Relaxed point defects in CsGe (P-43n)

Each is one defect in a periodic cell, named by the atoms that it adds and removes. Nearby atoms may have rearranged, and its site needn't be the most stable one. Unless it was free, the lattice is the bulk crystal's, which may come from another functional.

Cs in place of one Ge atom (Cs33Ge31, charge -2, atomic moments summing to 0.2 μB), loosely relaxed in r2SCAN:
64
Lattice="13.7646 0 0 0 13.7646 0 0 0 13.7646" pbc="T T T"
Ge 4.448 6.037 0.814
Ge 9.493 7.918 0.802
Ge 0.885 0.843 0.868
Ge 2.66 7.848 0.893
Cs 9.178 11.868 0.885
Ge 12.843 12.779 0.947
Cs 4.567 1.969 0.97
Ge 11.211 6.019 0.953
Cs 0.877 4.617 1.631
Cs 12.963 9.067 1.921
Cs 6.161 8.917 2.113
Cs 7.886 4.972 2.155
Cs 2.311 11.627 2.328
Cs 11.533 2.232 2.441
Ge 6.086 12.783 2.549
Ge 7.764 1 2.551
Ge 7.956 12.895 4.299
Ge 5.976 0.814 4.365
Cs 4.952 4.536 4.46
Cs 2.789 8.308 4.568
Cs 9.306 9.203 4.607
Cs 11.893 12.803 4.715
Cs 1.814 0.997 4.809
Cs 11.274 5.784 4.99
Cs 1.051 5.373 5.693
Ge 13.083 9.144 5.739
Ge 6.083 7.903 5.919
Ge 7.816 6.025 6.035
Ge 1.004 11.075 6.026
Cs 5.003 11.616 6.034
Cs 8.883 2.23 6.08
Ge 12.677 2.576 6.106
Ge 5.882 6.078 7.721
Ge 0.966 9.141 7.718
Ge 12.798 10.838 7.662
Cs 4.846 2.274 7.786
Ge 7.774 7.839 7.843
Cs 8.816 11.551 7.801
Ge 0.833 2.606 7.915
Ge 12.523 4.143 8.14
Cs 11.48 7.626 8.823
Cs 11.77 0.737 9.088
Cs 2.131 5.879 9.135
Cs 4.509 9.172 9.131
Cs 1.779 12.796 9.096
Cs 9.038 4.531 9.235
Ge 7.781 0.83 9.429
Ge 5.822 12.91 9.475
Ge 7.685 12.783 11.233
Ge 6.001 0.987 11.253
Cs 2.241 2.179 11.395
Cs 11.441 11.381 11.449
Cs 5.956 4.965 11.482
Cs 7.812 8.878 11.471
Cs 12.812 4.478 11.745
Cs 0.915 9.107 11.741
Cs 9.177 1.951 12.836
Ge 2.662 6.112 12.752
Ge 11.29 7.695 12.753
Ge 4.426 7.952 12.8
Ge 0.845 12.744 12.849
Ge 12.793 0.792 12.857
Ge 9.426 5.958 12.874
Cs 4.581 11.821 12.867

Ge in place of one Cs atom (Cs31Ge33, charge +1), relaxed in r2SCAN:
64
Lattice="13.7646 0 0 0 13.7646 0 0 0 13.7646" pbc="T T T"
Cs 9.127 11.648 0.651
Ge 4.281 5.958 0.8
Ge 9.414 7.818 0.777
Ge 12.639 12.778 0.839
Ge 11.207 5.998 0.891
Ge 2.54 7.83 0.968
Ge 0.676 0.791 1.112
Ge 5.367 1.199 1.826
Cs 0.897 4.688 1.89
Cs 12.824 9.083 1.852
Cs 7.663 4.906 2.071
Cs 11.448 2.406 2.229
Cs 5.975 8.726 2.21
Cs 2.178 11.446 2.307
Ge 7.791 0.903 2.493
Ge 6.022 12.639 2.591
Ge 5.841 0.893 4.328
Ge 7.76 13.012 4.364
Cs 4.465 4.64 4.461
Cs 9.179 9.109 4.521
Cs 1.934 1.002 4.582
Cs 11.917 12.921 4.597
Cs 11.502 6.056 4.837
Cs 2.184 7.833 4.92
Ge 0.767 4.414 5.79
Ge 12.721 2.607 5.896
Ge 7.718 5.971 5.866
Ge 5.921 7.809 5.927
Ge 12.946 9.544 5.884
Cs 8.914 2.445 6.052
Ge 1.019 11.33 6.058
Cs 4.774 11.401 6.123
Ge 0.904 2.619 7.603
Ge 12.824 4.378 7.741
Ge 5.944 5.977 7.73
Ge 7.774 7.779 7.702
Ge 12.825 11.308 7.737
Cs 8.927 11.4 7.79
Cs 4.829 2.334 7.887
Ge 0.881 9.515 7.855
Cs 2.168 5.941 8.794
Cs 11.578 7.805 8.752
Cs 11.863 0.986 9.092
Cs 9.17 4.695 9.214
Ge 7.926 0.8 9.279
Cs 4.528 9.103 9.255
Ge 5.933 12.888 9.326
Cs 1.892 13.123 9.261
Ge 6.129 0.97 11.087
Ge 7.786 12.746 11.081
Cs 11.517 11.487 11.312
Cs 7.774 8.789 11.435
Cs 5.932 4.96 11.535
Cs 12.991 4.56 11.731
Cs 0.869 9.2 11.79
Cs 9.157 1.943 12.736
Cs 2.99 2.334 12.706
Ge 2.512 6.178 12.743
Ge 11.195 7.687 12.691
Ge 9.413 5.863 12.84
Cs 4.585 11.948 12.81
Ge 12.861 0.928 12.857
Ge 4.332 7.957 12.904
Ge 0.852 12.852 12.955

Ge in place of one Cs atom (Cs31Ge33, charge -1), relaxed in r2SCAN:
64
Lattice="13.7646 0 0 0 13.7646 0 0 0 13.7646" pbc="T T T"
Ge 9.372 7.808 0.743
Ge 4.238 6.02 0.805
Cs 8.887 11.853 0.76
Ge 12.53 12.814 0.808
Ge 11.193 6.017 0.859
Ge 2.463 7.86 0.918
Ge 0.637 0.756 1.063
Ge 6.023 0.998 1.52
Cs 12.722 9.134 1.801
Cs 0.894 4.71 1.886
Cs 7.621 4.805 2.053
Cs 5.923 8.813 2.228
Cs 11.554 2.491 2.26
Cs 2.023 11.384 2.326
Ge 5.629 12.577 2.736
Ge 8.169 1.218 2.811
Ge 7.786 12.837 4.119
Ge 5.96 0.941 4.201
Cs 2.08 0.949 4.502
Cs 4.555 4.553 4.454
Cs 9.136 9.156 4.499
Cs 11.799 12.945 4.557
Cs 11.449 6.006 4.847
Cs 2.228 7.852 4.913
Ge 0.816 4.428 5.765
Ge 12.806 2.587 5.893
Ge 7.742 5.94 5.936
Ge 12.934 9.545 5.859
Ge 5.938 7.777 5.953
Cs 4.958 11.481 6.021
Cs 8.926 2.245 6.073
Ge 0.994 11.344 6.084
Ge 0.998 2.623 7.57
Ge 12.897 4.367 7.735
Ge 7.785 7.786 7.737
Ge 12.786 11.282 7.746
Cs 8.885 11.454 7.725
Cs 4.91 2.293 7.808
Ge 5.956 5.982 7.789
Ge 0.85 9.493 7.842
Cs 11.546 7.778 8.73
Cs 2.22 5.943 8.806
Cs 11.914 0.974 9.093
Cs 9.164 4.599 9.196
Cs 4.527 9.212 9.196
Ge 7.935 0.772 9.326
Ge 5.916 12.9 9.316
Cs 1.917 13.122 9.272
Ge 6.095 0.975 11.086
Ge 7.705 12.727 11.126
Cs 11.36 11.49 11.376
Cs 7.726 8.81 11.458
Cs 5.92 4.959 11.567
Cs 12.996 4.527 11.729
Cs 0.812 9.209 11.739
Ge 11.151 7.689 12.649
Ge 2.486 6.173 12.726
Ge 12.792 0.937 12.832
Ge 9.395 5.843 12.818
Cs 9.058 1.918 12.897
Ge 4.278 7.994 12.883
Ge 0.757 12.823 12.916
Cs 3.224 2.307 13.045
Cs 4.525 12.052 12.955

Ge in place of one Cs atom (Cs31Ge33, charge -3), loosely relaxed in r2SCAN:
64
Lattice="13.7646 0 0 0 13.7646 0 0 0 13.7646" pbc="T T T"
Cs 8.984 11.797 0.645
Ge 12.671 12.738 0.73
Ge 9.319 7.649 0.809
Ge 0.559 0.905 0.948
Ge 4.279 6.199 0.914
Ge 11.19 5.924 0.976
Ge 2.457 7.986 1.04
Ge 5.847 1.149 1.254
Cs 12.668 9.17 1.944
Cs 0.884 4.724 1.959
Cs 7.513 4.535 2.148
Cs 2.301 11.655 2.179
Cs 11.313 2.28 2.281
Cs 6.088 9.049 2.382
Ge 5.917 12.778 2.768
Ge 7.895 0.886 2.871
Ge 5.532 1.36 3.814
Ge 8.25 12.233 4.001
Cs 1.937 0.97 4.476
Cs 4.42 4.755 4.483
Cs 11.88 12.82 4.524
Cs 9.264 8.965 4.561
Cs 11.368 5.888 4.931
Cs 2.293 7.946 4.965
Ge 0.773 4.478 5.837
Ge 12.769 2.62 5.925
Cs 5.135 11.633 5.908
Cs 8.756 1.977 5.955
Ge 12.966 9.448 5.983
Ge 7.654 5.814 6.05
Ge 5.997 7.785 6.075
Ge 1.039 11.247 6.114
Cs 4.928 2.333 7.634
Ge 0.984 2.623 7.581
Cs 8.876 11.357 7.618
Ge 12.878 4.352 7.815
Ge 7.837 7.666 7.843
Ge 12.834 11.255 7.785
Ge 5.896 5.978 7.913
Ge 0.89 9.461 7.949
Cs 2.213 5.956 8.9
Cs 11.541 7.73 8.853
Cs 11.885 0.935 9.043
Ge 7.971 0.734 9.222
Cs 9.136 4.431 9.195
Cs 4.582 9.31 9.169
Ge 5.921 12.936 9.156
Cs 2.003 13.128 9.192
Ge 6.08 1.008 10.917
Ge 7.652 12.722 11.023
Cs 11.35 11.506 11.316
Cs 7.759 8.771 11.536
Cs 5.929 5.039 11.686
Cs 13.017 4.469 11.83
Cs 0.792 9.3 11.858
Ge 12.624 0.902 12.791
Ge 2.504 6.296 12.845
Ge 11.163 7.604 12.769
Ge 0.824 13.025 12.774
Cs 8.886 1.836 12.92
Ge 9.446 5.704 12.877
Cs 4.62 12.158 12.88
Cs 3.268 2.401 13.044
Ge 4.265 8.163 12.989

Ge in place of one Cs atom (Cs31Ge33, charge -2, atomic moments summing to 0.3 μB), loosely relaxed in r2SCAN:
64
Lattice="13.7646 0 0 0 13.7646 0 0 0 13.7646" pbc="T T T"
Ge 9.364 7.788 0.729
Ge 4.246 6.047 0.792
Ge 11.191 6.003 0.844
Cs 8.856 11.893 0.837
Ge 12.533 12.813 0.793
Ge 2.467 7.882 0.927
Ge 0.636 0.763 1.041
Ge 6.025 1.042 1.495
Cs 12.707 9.126 1.801
Cs 0.915 4.698 1.887
Cs 7.594 4.735 2.057
Cs 11.529 2.478 2.236
Cs 5.937 8.853 2.243
Cs 2.035 11.401 2.324
Ge 5.607 12.595 2.736
Ge 8.196 1.206 2.824
Ge 5.953 0.969 4.162
Ge 7.786 12.81 4.164
Cs 4.561 4.533 4.446
Cs 2.115 0.939 4.468
Cs 9.128 9.158 4.493
Cs 11.753 12.943 4.528
Cs 11.422 5.999 4.821
Cs 2.24 7.858 4.931
Ge 0.807 4.441 5.756
Ge 12.792 2.599 5.868
Ge 7.749 5.943 5.946
Ge 12.948 9.552 5.878
Ge 5.94 7.771 5.968
Cs 4.985 11.514 5.996
Cs 8.871 2.208 6.07
Ge 1.009 11.35 6.1
Ge 0.983 2.623 7.548
Ge 12.884 4.368 7.722
Cs 8.87 11.468 7.693
Cs 4.923 2.26 7.815
Ge 5.956 5.967 7.793
Ge 7.784 7.782 7.75
Ge 12.802 11.292 7.76
Ge 0.868 9.502 7.863
Cs 11.55 7.784 8.727
Cs 2.227 5.911 8.817
Cs 11.905 0.971 9.082
Cs 9.169 4.584 9.189
Cs 4.531 9.229 9.186
Ge 7.95 0.758 9.33
Ge 5.933 12.886 9.301
Cs 1.943 13.144 9.293
Ge 6.104 0.947 11.086
Ge 7.715 12.708 11.127
Cs 11.354 11.495 11.382
Cs 7.72 8.822 11.467
Cs 5.913 4.958 11.557
Cs 13.003 4.514 11.729
Cs 0.809 9.223 11.748
Ge 11.15 7.676 12.639
Ge 2.474 6.189 12.734
Ge 12.792 0.928 12.806
Ge 9.392 5.827 12.802
Ge 4.26 8.021 12.871
Ge 0.768 12.822 12.909
Cs 9.019 1.881 12.951
Cs 4.541 12.09 12.988
Cs 3.279 2.321 13.118

One Ge vacancy (Cs64Ge63, charge +2), relaxed in r2SCAN:
127
Lattice="13.7646 13.7646 0 13.7646 0 -13.7646 0 13.7646 -13.7646" pbc="T T T"
Ge 14.675 14.677 -26.588
Ge 26.636 26.612 -26.621
Cs 11.789 12.851 -22.972
Cs 15.807 14.511 -22.984
Cs 18.517 18.318 -23.012
Cs 22.939 22.935 -22.958
Ge 12.903 9.508 -21.614
Ge 12.993 16.613 -21.588
Ge 21.552 19.729 -21.553
Ge 19.742 21.559 -21.563
Ge 14.747 11.281 -21.494
Ge 14.791 16.589 -19.965
Ge 12.774 11.311 -19.8
Cs 8.809 11.487 -19.768
Ge 19.701 19.724 -19.76
Ge 14.597 9.512 -19.655
Cs 18.829 15.981 -19.741
Ge 21.532 21.528 -19.723
Ge 12.837 18.021 -19.594
Cs 11.528 7.781 -18.718
Cs 16.107 19.826 -18.519
Cs 15.756 12.86 -18.36
Cs 22.962 18.335 -18.35
Cs 18.347 9.172 -18.334
Cs 18.4 23.019 -18.349
Cs 11.674 14.521 -18.235
Ge 5.922 12.934 -18.109
Ge 19.665 12.901 -18.099
Ge 7.877 14.628 -18.133
Ge 21.633 14.596 -18.089
Ge 7.773 12.796 -16.342
Ge 21.479 12.774 -16.305
Ge 19.787 14.737 -16.318
Ge 6.076 14.759 -16.324
Cs 7.792 8.801 -15.986
Cs 11.46 11.351 -15.985
Cs 16.108 16.075 -15.99
Cs 19.779 18.698 -16.01
Cs 12.849 4.625 -15.767
Cs 14.685 9.111 -15.702
Cs 14.651 22.92 -15.683
Cs 12.856 18.429 -15.602
Ge 16.294 19.787 -14.752
Ge 16.315 6.031 -14.73
Ge 11.236 7.697 -14.725
Cs 4.678 11.841 -14.678
Cs 18.411 11.825 -14.654
Ge 14.658 12.858 -14.694
Ge 12.843 14.681 -14.7
Ge 26.635 14.688 -14.655
Cs 22.862 15.696 -14.695
Ge 11.218 21.517 -14.736
Ge 14.698 26.647 -14.664
Ge 9.437 5.883 -14.582
Ge 18.097 7.857 -14.573
Cs 9.117 15.729 -14.634
Ge 9.434 19.687 -14.622
Ge 18.08 21.623 -14.636
Ge 18.089 5.893 -12.882
Ge 9.452 7.853 -12.893
Cs 22.879 11.816 -12.866
Cs 9.101 11.853 -12.854
Ge 12.845 12.875 -12.871
Ge 14.664 14.687 -12.884
Cs 4.642 15.7 -12.901
Ge 18.094 19.655 -12.945
Ge 9.425 21.643 -12.92
Ge 11.23 6.01 -12.764
Ge 16.3 7.724 -12.76
Cs 18.427 15.696 -12.842
Ge 11.207 19.815 -12.776
Ge 16.301 21.476 -12.798
Cs 14.628 4.631 -11.955
Cs 12.87 9.148 -11.829
Cs 14.667 18.402 -11.786
Cs 12.852 22.881 -11.812
Cs 11.381 2.286 -11.569
Cs 7.835 18.722 -11.568
Cs 7.741 4.927 -11.527
Cs 5.972 8.802 -11.539
Cs 19.77 8.84 -11.527
Cs 2.317 11.369 -11.536
Cs 16.071 11.483 -11.498
Cs 11.468 16.071 -11.444
Ge 6.013 12.791 -11.193
Ge 19.819 12.79 -11.213
Ge 21.513 14.748 -11.215
Ge 7.701 14.763 -11.206
Ge 7.851 12.941 -9.414
Ge 21.645 12.924 -9.424
Ge 5.889 14.625 -9.408
Ge 19.68 14.618 -9.429
Cs 9.101 9.272 -9.19
Cs 18.32 18.342 -9.185
Cs 11.846 12.838 -9.116
Cs 15.708 14.652 -9.124
Cs 11.325 6.062 -8.895
Cs 16.132 7.839 -8.875
Cs 2.215 7.787 -8.805
Cs 11.534 19.74 -8.821
Ge 12.92 9.303 -7.871
Ge 14.612 18.083 -7.864
Cs 8.761 2.251 -7.802
Ge 7.777 5.973 -7.795
Ge 5.955 7.785 -7.797
Cs 4.952 11.497 -7.771
Cs 18.728 11.55 -7.8
Cs 8.875 16.006 -7.787
Ge 14.756 11.082 -7.742
Ge 12.787 16.294 -7.739
Cs 4.902 2.248 -5.984
Ge 5.96 5.971 -5.977
Ge 7.773 7.797 -5.982
Ge 12.792 11.091 -6.042
Cs 8.818 11.531 -5.962
Ge 14.743 16.299 -6.034
Ge 14.618 9.313 -5.889
Ge 12.907 18.078 -5.908
Cs 2.216 5.979 -4.954
Cs 11.4 7.834 -4.838
Cs 15.693 12.84 -4.661
Cs 11.828 14.646 -4.648
Cs 9.06 4.605 -4.523
Cs 2.306 2.296 -2.331
Cs 11.454 11.484 -2.271
Cs 5.955 4.947 -2.211
Cs 7.766 8.838 -2.229

One Cs vacancy (Cs63Ge64, charge -1), relaxed in r2SCAN:
127
Lattice="13.7646 13.7646 0 13.7646 0 -13.7646 0 13.7646 -13.7646" pbc="T T T"
Ge 14.66 14.658 -26.632
Ge 26.594 26.615 -26.635
Cs 11.83 12.878 -22.9
Cs 15.758 14.791 -22.876
Cs 22.966 22.964 -22.926
Ge 12.941 9.436 -21.643
Ge 14.506 18.085 -21.578
Ge 14.755 11.24 -21.512
Ge 19.854 21.627 -21.506
Ge 12.703 16.278 -21.449
Ge 21.629 19.788 -21.439
Cs 18.709 16.283 -20.051
Ge 12.797 11.217 -19.812
Cs 8.823 11.553 -19.754
Ge 14.669 16.299 -19.762
Ge 14.642 9.448 -19.688
Ge 19.789 19.855 -19.665
Ge 12.821 18.069 -19.616
Ge 21.646 21.646 -19.649
Cs 11.553 7.777 -18.708
Cs 16.019 19.708 -18.735
Cs 18.358 9.221 -18.356
Cs 15.712 12.91 -18.437
Cs 11.775 14.64 -18.36
Cs 9.177 18.362 -18.308
Cs 22.967 18.37 -18.326
Cs 18.367 22.967 -18.332
Ge 19.612 13.042 -18.187
Ge 21.593 14.702 -18.153
Ge 5.888 12.941 -18.095
Ge 7.843 14.642 -18.083
Ge 21.451 12.832 -16.398
Ge 19.776 14.815 -16.355
Ge 7.719 12.798 -16.313
Ge 6.017 14.755 -16.292
Cs 11.461 11.467 -16.067
Cs 16.054 16.081 -16.102
Cs 7.776 8.822 -15.978
Cs 19.746 18.726 -16.026
Cs 14.639 9.171 -15.755
Cs 12.877 4.631 -15.701
Cs 12.821 18.395 -15.669
Cs 14.636 22.862 -15.708
Ge 16.279 6.081 -14.828
Ge 11.217 7.718 -14.733
Ge 18.07 7.914 -14.709
Cs 4.632 11.829 -14.653
Cs 18.396 11.861 -14.71
Ge 14.673 12.875 -14.692
Ge 12.836 14.674 -14.651
Ge 26.616 14.658 -14.698
Cs 22.883 15.704 -14.687
Ge 16.296 19.796 -14.734
Ge 11.133 21.451 -14.7
Ge 14.658 26.593 -14.677
Ge 9.435 5.887 -14.589
Cs 9.093 15.712 -14.621
Ge 18.079 21.629 -14.595
Ge 9.343 19.614 -14.49
Ge 18.084 5.952 -13.023
Ge 9.448 7.842 -12.888
Ge 16.299 7.769 -12.863
Cs 9.17 11.774 -12.891
Cs 22.861 11.823 -12.895
Ge 12.876 12.835 -12.855
Ge 14.674 14.671 -12.854
Cs 18.392 15.718 -12.89
Ge 18.084 19.663 -12.907
Ge 11.239 6.017 -12.775
Ge 16.293 21.491 -12.768
Ge 9.378 21.595 -12.83
Cs 4.654 15.757 -12.738
Ge 11.175 19.776 -12.717
Cs 14.791 4.656 -11.774
Cs 12.91 9.092 -11.819
Cs 14.64 18.394 -11.812
Cs 12.845 22.882 -11.827
Cs 11.487 2.326 -11.47
Cs 7.777 4.932 -11.513
Cs 6.001 8.809 -11.508
Cs 19.708 8.795 -11.511
Cs 16.085 11.424 -11.477
Cs 2.296 11.483 -11.443
Cs 11.429 16.056 -11.446
Ge 6.08 12.702 -11.252
Cs 7.482 18.709 -11.251
Ge 19.795 12.795 -11.236
Ge 7.768 14.667 -11.232
Ge 21.489 14.762 -11.24
Ge 7.914 12.821 -9.462
Ge 21.63 12.935 -9.455
Ge 5.953 14.506 -9.446
Ge 19.664 14.622 -9.448
Cs 9.22 9.175 -9.167
Cs 18.35 18.347 -9.184
Cs 11.862 12.821 -9.134
Cs 15.719 14.64 -9.137
Cs 11.507 5.966 -8.832
Cs 16.281 7.481 -8.822
Cs 2.253 7.777 -8.833
Cs 11.503 19.744 -8.804
Ge 13.043 9.343 -7.918
Ge 14.621 18.083 -7.866
Cs 8.81 2.256 -7.765
Ge 7.794 5.974 -7.786
Ge 5.977 7.793 -7.79
Ge 14.815 11.175 -7.754
Cs 4.933 11.508 -7.799
Cs 18.727 11.504 -7.786
Cs 8.796 16.019 -7.823
Ge 12.796 16.294 -7.734
Ge 12.832 11.131 -6.079
Cs 4.933 2.253 -5.989
Ge 5.975 5.977 -5.97
Ge 7.795 7.795 -5.969
Cs 8.784 11.552 -5.992
Ge 14.761 16.292 -6.039
Ge 14.703 9.377 -5.937
Ge 12.934 18.077 -5.901
Cs 2.255 6.001 -4.956
Cs 11.553 7.772 -4.981
Cs 11.822 14.636 -4.668
Cs 15.704 12.843 -4.647
Cs 2.323 2.293 -2.279
Cs 5.968 4.935 -2.258
Cs 11.449 11.452 -2.315
Cs 7.773 8.785 -2.215
